Relaxed structures: amorphous Si0.7Er0.3O1.85 on GaN

The learned potential PET-MAD made the insulator by melting and quenching. DFT then relaxed each cell, the stacks only partly.

A periodic stack with two interfaces, and hydrogen caps where the channel is cut (Er12Ga120H18N120O83Si28), relaxed in r2SCAN:
381
Lattice="9.5674 5.5237 0 -9.5674 5.5237 0 0 0 47.691" pbc="T T T"
Ga 4.786 2.809 0.011
Ga 1.548 2.736 0.086
Ga 0.02 5.509 0.076
Ga 3.187 5.487 0.159
Ga 1.63 8.286 0.19
N -1.619 4.613 0.537
N -7.97 4.621 0.558
N -4.809 4.596 0.621
N 4.824 4.624 0.649
N -3.158 7.405 0.624
N 6.294 7.367 0.587
N -1.606 10.089 0.598
N -0.037 1.832 0.689
N 3.182 1.875 0.663
N 1.567 4.584 0.729
N 0.042 7.347 0.676
N 3.176 7.333 0.697
Ga 6.359 7.362 2.547
Ga -0.008 1.841 2.604
Ga 3.191 1.847 2.594
Ga -7.972 4.624 2.582
Ga -4.787 4.6 2.564
Ga -1.607 4.598 2.557
Ga 1.588 4.597 2.643
Ga 4.805 4.602 2.598
Ga -3.182 7.373 2.569
Ga -0.004 7.363 2.628
Ga 3.2 7.363 2.637
Ga -1.602 10.12 2.553
N 0 0 3.237
N -4.784 2.762 3.237
N -1.595 2.762 3.237
N 1.595 2.762 3.237
N 4.784 2.762 3.237
N -6.378 5.524 3.237
N -3.189 5.524 3.237
N 0 5.524 3.237
N 3.189 5.524 3.237
N 6.378 5.524 3.237
N -1.595 8.286 3.237
N 1.595 8.286 3.237
Ga 0 0 5.194
Ga -4.784 2.762 5.194
Ga -1.595 2.762 5.194
Ga 1.595 2.762 5.194
Ga 4.784 2.762 5.194
Ga -6.378 5.524 5.194
Ga -3.189 5.524 5.194
Ga 0 5.524 5.194
Ga 3.189 5.524 5.194
Ga 6.378 5.524 5.194
Ga -1.595 8.286 5.194
Ga 1.595 8.286 5.194
N -3.189 1.841 5.835
N 0 1.841 5.835
N 3.189 1.841 5.835
N -7.973 4.603 5.835
N -4.784 4.603 5.835
N -1.595 4.603 5.835
N 1.595 4.603 5.835
N 4.784 4.603 5.835
N 7.973 4.603 5.835
N -3.189 7.365 5.835
N 0 7.365 5.835
N 3.189 7.365 5.835
Ga -3.189 1.841 7.792
Ga 0 1.841 7.792
Ga 3.189 1.841 7.792
Ga -7.973 4.603 7.792
Ga -4.784 4.603 7.792
Ga -1.595 4.603 7.792
Ga 1.595 4.603 7.792
Ga 4.784 4.603 7.792
Ga 7.973 4.603 7.792
Ga -3.189 7.365 7.792
Ga 0 7.365 7.792
Ga 3.189 7.365 7.792
N 0 0 8.432
N -4.784 2.762 8.432
N -1.595 2.762 8.432
N 1.595 2.762 8.432
N 4.784 2.762 8.432
N -6.378 5.524 8.432
N -3.189 5.524 8.432
N 0 5.524 8.432
N 3.189 5.524 8.432
N 6.378 5.524 8.432
N -1.595 8.286 8.432
N 1.595 8.286 8.432
Ga 0 0 10.389
Ga -4.784 2.762 10.389
Ga -1.595 2.762 10.389
Ga 1.595 2.762 10.389
Ga 4.784 2.762 10.389
Ga -6.378 5.524 10.389
Ga -3.189 5.524 10.389
Ga 0 5.524 10.389
Ga 3.189 5.524 10.389
Ga 6.378 5.524 10.389
Ga -1.595 8.286 10.389
Ga 1.595 8.286 10.389
N -3.189 1.841 11.029
N 0 1.841 11.029
N 3.189 1.841 11.029
N -7.973 4.603 11.029
N -4.784 4.603 11.029
N -1.595 4.603 11.029
N 1.595 4.603 11.029
N 4.784 4.603 11.029
N 7.973 4.603 11.029
N -3.189 7.365 11.029
N 0 7.365 11.029
N 3.189 7.365 11.029
H -3.189 1.841 12.049
H 0 1.841 12.049
H 3.189 1.841 12.049
H -7.973 4.603 12.049
H -1.595 4.603 12.049
H 4.784 4.603 12.049
H -3.189 7.365 12.049
H 0 7.365 12.049
H 3.189 7.365 12.049
H -3.189 1.841 16.009
H 0 1.841 16.009
H 3.189 1.841 16.009
H -7.973 4.603 16.009
H -1.595 4.603 16.009
H 4.784 4.603 16.009
H -3.189 7.365 16.009
H 0 7.365 16.009
H 3.189 7.365 16.009
N -3.189 1.841 17.029
N 0 1.841 17.029
N 3.189 1.841 17.029
N -7.973 4.603 17.029
N -4.784 4.603 17.029
N -1.595 4.603 17.029
N 1.595 4.603 17.029
N 4.784 4.603 17.029
N 7.973 4.603 17.029
N -3.189 7.365 17.029
N 0 7.365 17.029
N 3.189 7.365 17.029
Ga 0 0 17.669
Ga -4.784 2.762 17.669
Ga -1.595 2.762 17.669
Ga 1.595 2.762 17.669
Ga 4.784 2.762 17.669
Ga -6.378 5.524 17.669
Ga -3.189 5.524 17.669
Ga 0 5.524 17.669
Ga 3.189 5.524 17.669
Ga 6.378 5.524 17.669
Ga -1.595 8.286 17.669
Ga 1.595 8.286 17.669
N 0 0 19.626
N -4.784 2.762 19.626
N -1.595 2.762 19.626
N 1.595 2.762 19.626
N 4.784 2.762 19.626
N -6.378 5.524 19.626
N -3.189 5.524 19.626
N 0 5.524 19.626
N 3.189 5.524 19.626
N 6.378 5.524 19.626
N -1.595 8.286 19.626
N 1.595 8.286 19.626
Ga -3.189 1.841 20.266
Ga 0 1.841 20.266
Ga 3.189 1.841 20.266
Ga -7.973 4.603 20.266
Ga -4.784 4.603 20.266
Ga -1.595 4.603 20.266
Ga 1.595 4.603 20.266
Ga 4.784 4.603 20.266
Ga 7.973 4.603 20.266
Ga -3.189 7.365 20.266
Ga 0 7.365 20.266
Ga 3.189 7.365 20.266
N -3.189 1.841 22.223
N 0 1.841 22.223
N 3.189 1.841 22.223
N -7.973 4.603 22.223
N -4.784 4.603 22.223
N -1.595 4.603 22.223
N 1.595 4.603 22.223
N 4.784 4.603 22.223
N 7.973 4.603 22.223
N -3.189 7.365 22.223
N 0 7.365 22.223
N 3.189 7.365 22.223
Ga 0 0 22.863
Ga -4.784 2.762 22.863
Ga -1.595 2.762 22.863
Ga 1.595 2.762 22.863
Ga 4.784 2.762 22.863
Ga -6.378 5.524 22.863
Ga -3.189 5.524 22.863
Ga 0 5.524 22.863
Ga 3.189 5.524 22.863
Ga 6.378 5.524 22.863
Ga -1.595 8.286 22.863
Ga 1.595 8.286 22.863
N 0 0 24.82
N -4.784 2.762 24.82
N -1.595 2.762 24.82
N 1.595 2.762 24.82
N 4.784 2.762 24.82
N -6.378 5.524 24.82
N -3.189 5.524 24.82
N 0 5.524 24.82
N 3.189 5.524 24.82
N 6.378 5.524 24.82
N -1.595 8.286 24.82
N 1.595 8.286 24.82
Ga 4.782 4.602 25.447
Ga -3.192 7.369 25.441
Ga -1.593 10.123 25.433
Ga -0.014 1.837 25.489
Ga -3.189 1.853 25.512
Ga -7.973 4.608 25.487
Ga -4.784 4.604 25.468
Ga -1.599 4.606 25.45
Ga 1.61 4.607 25.465
Ga -6.378 7.362 25.457
Ga 0.019 7.378 25.475
Ga 3.189 7.367 25.505
N 3.189 1.858 27.403
N -4.775 4.622 27.396
N -1.594 4.649 27.372
N 1.645 4.622 27.414
N 4.808 4.598 27.378
N -7.974 4.651 27.431
N -3.191 7.395 27.381
N -1.601 10.086 27.365
N -3.175 1.849 27.545
N -0.049 1.832 27.451
N 0.059 7.416 27.457
N 3.202 7.371 27.456
Ga 1.579 2.765 28.011
Ga 4.772 2.757 28.02
Ga -3.2 5.544 28.013
Ga 0.037 5.542 27.971
Ga 6.403 5.488 27.977
Ga -1.582 8.245 27.968
Ga -1.582 2.847 28.149
Ga 3.242 5.536 28.094
Ga -6.364 5.563 28.054
Ga -0.027 11.022 28.078
Ga -4.793 2.798 28.161
Ga 1.656 8.352 28.181
O 1.401 2.748 29.775
O -0.021 5.586 29.779
O -3.283 6 29.79
O -0.494 10.582 29.808
O 4.651 2.909 29.898
O -4.962 3.156 29.931
O -1.608 3.37 29.923
O 6.457 4.842 29.896
O -6.236 5.541 29.909
O 3.8 5.459 29.871
O 1.975 8.713 29.947
O -1.663 8.127 30.07
Si -6.264 3.955 30.506
Si 4.879 4.434 30.48
Si -1.622 9.782 30.579
Si -0.762 4.506 30.695
Si -2.449 6.793 30.889
Si 1.298 2.672 31.364
O -1.668 5.532 31.704
Er -5.531 6.937 31.703
O 0.17 3.801 31.816
O 0.988 1.214 31.912
O 2.732 3.146 31.971
O -3.362 7.49 31.984
O -6.145 4.267 32.083
O 5.023 4.515 32.061
O -1.572 9.881 32.16
Er 3.169 5.072 33.198
Er -0.393 0.507 33.372
Er -3.204 9.101 33.698
O -3.754 2.399 33.802
Er -2.236 4.265 33.768
O -4.167 5.098 33.925
O 2.608 7.014 33.863
O -5.108 7.565 33.901
Er 3.749 8.8 33.978
O -0.718 2.75 34.238
O 7.283 5.651 34.34
O 1.51 4.496 34.451
O 4.832 5.423 34.61
O 1.574 1.828 34.732
Si 6.014 6.557 34.704
Si -4.959 6.221 34.772
O 0.644 10.449 34.808
O -6.386 5.339 34.878
O -2.304 7.613 34.924
Si 0.702 3.194 35.012
Si -7.828 5.89 35.434
O -1.938 5.081 35.728
Er 1.853 6.295 35.904
Si -1.655 6.696 36.094
O 6.257 7.308 36.217
O -4.606 6.331 36.335
O -0.097 6.896 36.358
O 3.666 7.715 36.41
O 0.371 3.457 36.529
O -7.738 6.074 37.02
O 4.829 3.26 37.149
Er -1.508 3.096 37.244
O 2.643 4.883 37.256
Si 4.949 7.26 37.263
O -2.497 7.167 37.537
Si -4.168 7.316 37.532
O 5.008 5.758 37.823
Si 4.023 4.479 37.88
O -0.59 1.331 38.038
Si 0.815 0.633 38.277
O -4.128 2.614 38.572
O -1.498 4.372 38.918
O 0.747 10.159 38.86
O -4.612 6.941 39.02
O 1.655 1.503 39.486
O 3.963 4.149 39.531
Er -2.148 7.51 39.935
O 6.486 3.841 39.979
Si 5.45 7.847 40.207
Si -1.468 3.889 40.423
Si 0.462 9.805 40.432
Si 5.259 4.675 40.538
O 5.493 6.271 40.548
O -0.423 8.502 40.581
Er -5.743 7.649 40.713
Si 0.706 1.597 40.844
O -0.283 2.864 40.837
O -2.868 3.143 40.821
O 4.103 8.387 40.905
O -0.105 0.206 41.012
O 1.895 9.68 41.216
O -1.262 5.266 41.337
O -3.63 7.109 41.499
Si -6.229 3.928 41.837
O -5.339 5.324 41.77
O 4.647 4.084 41.943
O 1.794 1.871 42.02
Si -4.094 6.048 42.592
Si -1.291 5.228 42.998
O -2.912 5.204 43.266
O 3.25 9.091 43.406
O -0.549 3.98 43.596
O -0.593 6.6 43.592
O -1.255 1.051 43.702
O -4.891 6.885 43.739
Er 0.52 2.242 43.853
O 2.234 4.173 43.902
O 3.932 6.643 43.974
Er 4.397 4.647 44.075
Si 3.217 7.94 44.56
O 1.572 7.732 44.93
Si 0.083 7.073 44.978
Si 7.91 6.382 45.226
Si 1.737 4.521 45.373
Si -4.891 6.729 45.351
O 6.553 5.517 45.703
O 4.739 2.799 45.832
O 0.471 5.599 45.817
O -0.277 0.197 45.875
O -1.761 2.364 45.887
O -3.605 5.923 45.899
O -6.273 6.048 45.857
O -0.94 7.894 45.889
O 1.231 3.085 45.968
O 3.857 8.481 45.956
O 3.071 5.135 46.062
Ga -1.633 2.727 47.642
Ga 6.384 5.524 47.584
Ga -6.362 5.561 47.613
Ga -3.243 5.563 47.64
Ga -1.536 8.254 47.609
Ga 4.694 8.3 47.59
Ga 9.529 5.539 47.652

A periodic stack with two interfaces, and hydrogen caps where the channel is cut (Er12Ga120H18N120O83Si28), relaxed in r2SCAN:
381
Lattice="9.5674 5.5237 0 -9.5674 5.5237 0 0 0 47.9029" pbc="T T T"
Ga 1.565 2.768 0.026
Ga -3.186 5.516 0.021
Ga -0.011 5.52 0.015
Ga 4.758 2.758 0.052
Ga -1.649 8.275 0.104
Ga -6.392 5.504 0.295
N -0.011 1.773 0.589
N -3.182 1.868 0.567
N -4.79 4.571 0.61
N -1.618 4.582 0.643
N 4.761 4.608 0.602
N -0.028 7.372 0.609
N 1.576 10.103 0.62
N 3.155 1.834 0.653
N 1.595 4.602 0.684
N -3.229 7.347 0.705
N 3.179 7.352 0.686
N -1.633 10.095 0.73
Ga -3.183 1.85 2.543
Ga -0.01 1.83 2.555
Ga 3.182 1.858 2.631
Ga -4.767 4.584 2.605
Ga -1.593 4.594 2.578
Ga 1.6 4.612 2.6
Ga 4.78 4.615 2.569
Ga 7.965 4.602 2.626
Ga -3.192 7.363 2.624
Ga 0 7.364 2.578
Ga 3.19 7.361 2.589
Ga 1.572 10.112 2.604
N 0 0 3.237
N -4.784 2.762 3.237
N -1.595 2.762 3.237
N 1.595 2.762 3.237
N 4.784 2.762 3.237
N -6.378 5.524 3.237
N -3.189 5.524 3.237
N 0 5.524 3.237
N 3.189 5.524 3.237
N 6.378 5.524 3.237
N -1.595 8.286 3.237
N 1.595 8.286 3.237
Ga 0 0 5.194
Ga -4.784 2.762 5.194
Ga -1.595 2.762 5.194
Ga 1.595 2.762 5.194
Ga 4.784 2.762 5.194
Ga -6.378 5.524 5.194
Ga -3.189 5.524 5.194
Ga 0 5.524 5.194
Ga 3.189 5.524 5.194
Ga 6.378 5.524 5.194
Ga -1.595 8.286 5.194
Ga 1.595 8.286 5.194
N -3.189 1.841 5.835
N 0 1.841 5.835
N 3.189 1.841 5.835
N -7.973 4.603 5.835
N -4.784 4.603 5.835
N -1.595 4.603 5.835
N 1.595 4.603 5.835
N 4.784 4.603 5.835
N 7.973 4.603 5.835
N -3.189 7.365 5.835
N 0 7.365 5.835
N 3.189 7.365 5.835
Ga -3.189 1.841 7.792
Ga 0 1.841 7.792
Ga 3.189 1.841 7.792
Ga -7.973 4.603 7.792
Ga -4.784 4.603 7.792
Ga -1.595 4.603 7.792
Ga 1.595 4.603 7.792
Ga 4.784 4.603 7.792
Ga 7.973 4.603 7.792
Ga -3.189 7.365 7.792
Ga 0 7.365 7.792
Ga 3.189 7.365 7.792
N 0 0 8.432
N -4.784 2.762 8.432
N -1.595 2.762 8.432
N 1.595 2.762 8.432
N 4.784 2.762 8.432
N -6.378 5.524 8.432
N -3.189 5.524 8.432
N 0 5.524 8.432
N 3.189 5.524 8.432
N 6.378 5.524 8.432
N -1.595 8.286 8.432
N 1.595 8.286 8.432
Ga 0 0 10.389
Ga -4.784 2.762 10.389
Ga -1.595 2.762 10.389
Ga 1.595 2.762 10.389
Ga 4.784 2.762 10.389
Ga -6.378 5.524 10.389
Ga -3.189 5.524 10.389
Ga 0 5.524 10.389
Ga 3.189 5.524 10.389
Ga 6.378 5.524 10.389
Ga -1.595 8.286 10.389
Ga 1.595 8.286 10.389
N -3.189 1.841 11.029
N 0 1.841 11.029
N 3.189 1.841 11.029
N -7.973 4.603 11.029
N -4.784 4.603 11.029
N -1.595 4.603 11.029
N 1.595 4.603 11.029
N 4.784 4.603 11.029
N 7.973 4.603 11.029
N -3.189 7.365 11.029
N 0 7.365 11.029
N 3.189 7.365 11.029
H -3.189 1.841 12.049
H 0 1.841 12.049
H 3.189 1.841 12.049
H -7.973 4.603 12.049
H -1.595 4.603 12.049
H 4.784 4.603 12.049
H -3.189 7.365 12.049
H 0 7.365 12.049
H 3.189 7.365 12.049
H -3.189 1.841 16.009
H 0 1.841 16.009
H 3.189 1.841 16.009
H -7.973 4.603 16.009
H -1.595 4.603 16.009
H 4.784 4.603 16.009
H -3.189 7.365 16.009
H 0 7.365 16.009
H 3.189 7.365 16.009
N -3.189 1.841 17.029
N 0 1.841 17.029
N 3.189 1.841 17.029
N -7.973 4.603 17.029
N -4.784 4.603 17.029
N -1.595 4.603 17.029
N 1.595 4.603 17.029
N 4.784 4.603 17.029
N 7.973 4.603 17.029
N -3.189 7.365 17.029
N 0 7.365 17.029
N 3.189 7.365 17.029
Ga 0 0 17.669
Ga -4.784 2.762 17.669
Ga -1.595 2.762 17.669
Ga 1.595 2.762 17.669
Ga 4.784 2.762 17.669
Ga -6.378 5.524 17.669
Ga -3.189 5.524 17.669
Ga 0 5.524 17.669
Ga 3.189 5.524 17.669
Ga 6.378 5.524 17.669
Ga -1.595 8.286 17.669
Ga 1.595 8.286 17.669
N 0 0 19.626
N -4.784 2.762 19.626
N -1.595 2.762 19.626
N 1.595 2.762 19.626
N 4.784 2.762 19.626
N -6.378 5.524 19.626
N -3.189 5.524 19.626
N 0 5.524 19.626
N 3.189 5.524 19.626
N 6.378 5.524 19.626
N -1.595 8.286 19.626
N 1.595 8.286 19.626
Ga -3.189 1.841 20.266
Ga 0 1.841 20.266
Ga 3.189 1.841 20.266
Ga -7.973 4.603 20.266
Ga -4.784 4.603 20.266
Ga -1.595 4.603 20.266
Ga 1.595 4.603 20.266
Ga 4.784 4.603 20.266
Ga 7.973 4.603 20.266
Ga -3.189 7.365 20.266
Ga 0 7.365 20.266
Ga 3.189 7.365 20.266
N -3.189 1.841 22.223
N 0 1.841 22.223
N 3.189 1.841 22.223
N -7.973 4.603 22.223
N -4.784 4.603 22.223
N -1.595 4.603 22.223
N 1.595 4.603 22.223
N 4.784 4.603 22.223
N 7.973 4.603 22.223
N -3.189 7.365 22.223
N 0 7.365 22.223
N 3.189 7.365 22.223
Ga 0 0 22.863
Ga -4.784 2.762 22.863
Ga -1.595 2.762 22.863
Ga 1.595 2.762 22.863
Ga 4.784 2.762 22.863
Ga -6.378 5.524 22.863
Ga -3.189 5.524 22.863
Ga 0 5.524 22.863
Ga 3.189 5.524 22.863
Ga 6.378 5.524 22.863
Ga -1.595 8.286 22.863
Ga 1.595 8.286 22.863
N 0 0 24.82
N -4.784 2.762 24.82
N -1.595 2.762 24.82
N 1.595 2.762 24.82
N 4.784 2.762 24.82
N -6.378 5.524 24.82
N -3.189 5.524 24.82
N 0 5.524 24.82
N 3.189 5.524 24.82
N 6.378 5.524 24.82
N -1.595 8.286 24.82
N 1.595 8.286 24.82
Ga -3.205 1.862 25.409
Ga 7.978 4.621 25.439
Ga -3.207 7.357 25.439
Ga 0.01 7.356 25.415
Ga 3.199 7.373 25.443
Ga 0.018 1.849 25.493
Ga 3.178 1.845 25.527
Ga -7.958 4.624 25.46
Ga -4.787 4.595 25.471
Ga -1.584 4.593 25.512
Ga 1.591 4.595 25.482
Ga 4.802 4.597 25.511
N -3.272 1.926 27.281
N 0.003 7.38 27.346
N 0.058 1.85 27.439
N -4.763 4.592 27.379
N 1.628 4.629 27.438
N 7.988 4.622 27.417
N -7.914 4.665 27.389
N -3.187 7.37 27.379
N 3.179 7.378 27.385
N 3.185 1.885 27.477
N -1.524 4.553 27.511
N 4.858 4.639 27.617
Ga -1.594 8.283 27.738
Ga 3.204 5.564 27.924
Ga 1.595 8.347 27.93
Ga -1.618 2.644 28.011
Ga -3.155 5.489 28.039
Ga -4.811 2.792 28.114
Ga -9.506 5.523 28.064
Ga -6.303 5.545 28.115
Ga 6.482 5.708 28.061
Ga 1.61 2.809 28.236
Ga 0.045 5.547 28.151
Ga -4.765 8.246 28.214
O -1.999 1.235 29.298
O 1.57 8.508 29.717
O -3.255 5.634 29.795
O 0.269 6.102 29.842
O -5.9 5.37 29.896
O 4.735 7.855 29.858
O 0.04 10.826 29.903
O 1.388 3.295 29.963
O -4.746 7.806 29.953
Si -4.601 6.259 30.484
Si -1.137 0.676 30.626
Si 1.191 7.167 30.601
O 2.682 6.519 30.875
O -0.469 2.031 31.263
Si 3.976 7.547 31.258
O 2.115 1.248 31.424
Si 1.155 2.498 31.397
Er -7.823 4.717 31.454
O 7.395 5.656 31.64
O 0.328 7.966 31.726
O -4.342 6.086 32.065
O 3.233 8.736 32.117
O -2.585 4.043 32.246
O 4.955 6.939 32.387
O -1.783 6.594 32.591
O 1.166 3.319 32.793
Si -2.964 5.486 32.779
Er -2.26 2.015 32.891
O 0.47 10.656 33.045
Si -0.53 7.474 33.058
O 0.664 6.543 33.679
O -0.981 8.712 33.953
Er 3.941 7.751 34.133
Si -0.474 10.26 34.309
Si 0.783 2.968 34.385
O -3.312 5.499 34.414
O -0.802 2.647 34.485
O -3.552 2.885 34.489
O 7.812 5.728 34.573
O 1.733 1.867 35.076
Si 0.998 5.958 35.141
O -5.611 4.28 35.157
Si -3.975 4.284 35.224
O 1.082 4.377 35.187
O 2.499 6.575 35.48
O 0.487 10.2 35.63
O 4.941 6.716 35.854
Er -7.292 5.599 35.976
Er -2.335 1.635 36.094
O -0.092 6.616 36.095
Si 3.645 6.353 36.718
O -3.476 3.974 36.756
O 3.61 4.756 37.052
O -2.061 5.913 37.649
Si -0.607 6.644 37.622
O -1.096 3.311 37.661
O 6.801 6.036 37.817
Si -2.317 4.336 37.857
O 3.3 7.295 37.935
O -0.867 8.214 37.979
O 3.691 2.285 38.08
O -6.837 5.408 38.188
Si 3.813 3.883 38.36
O 0.42 5.876 38.569
Si -6.728 6.769 39.038
O 5.259 4.17 39.126
Si 6.454 5.34 39.173
O 1.297 1.776 39.288
Er 0.472 3.916 39.34
O -2.748 4.115 39.41
O 2.74 4.164 39.546
Er 2.713 8.585 39.488
Si -0.739 8.816 39.464
O 7.846 4.623 39.727
O 0.707 9.499 39.709
O -5.272 4.229 40.149
O 5.879 6.372 40.316
Er 0.174 0.432 40.544
O -1.05 7.712 40.549
Si -3.785 4.37 40.614
O -6.026 6.92 40.581
O -1.345 1.75 41.095
O 2.667 7.367 41.212
Er 4.007 3.702 41.282
O 0.193 4.292 41.374
O -3.408 5.699 41.473
Si 6.696 7.174 41.492
O -3.477 3.175 41.804
O 6.156 3.708 41.932
O -8.003 5.943 42.062
Si -6.492 6.41 42.195
Er -2.148 7.286 42.184
O 3.037 5.075 42.621
Si 2.416 6.604 42.561
Si 0.006 4.957 42.795
O 6.425 6.288 42.837
O 3.277 2.382 42.881
O 0.818 6.384 42.928
O -5.583 5.368 43.012
Si 6.317 4.71 43.211
O -1.504 5.335 43.247
Er -3.669 4.837 43.55
O 3.113 7.354 43.858
O -1.791 9.804 43.925
O 0.616 3.927 43.98
O -3.459 7.1 43.968
O 5.156 4.396 44.237
Er 3.177 3.838 44.497
Si 0.167 3.808 45.54
Si 3.163 7.346 45.456
Si -3.485 7.353 45.52
Si -1.695 9.951 45.534
O -1.13 2.941 45.993
O 3.181 5.751 46.016
O 4.507 8.13 46.01
O 1.568 3.065 46.106
O 0.055 5.304 46.137
O 6.814 5.468 46.144
O -3.305 5.833 46.118
O -4.86 8.016 46.123
O 1.86 8.076 46.083
O -2.183 8.355 46.1
O -0.242 10.212 46.177
Ga -1.571 2.757 47.776
Ga 4.745 8.237 47.819
Ga 1.592 8.253 47.842
Ga 3.151 5.54 47.869
Ga 6.382 5.528 47.896
Ga -0.062 10.957 47.856
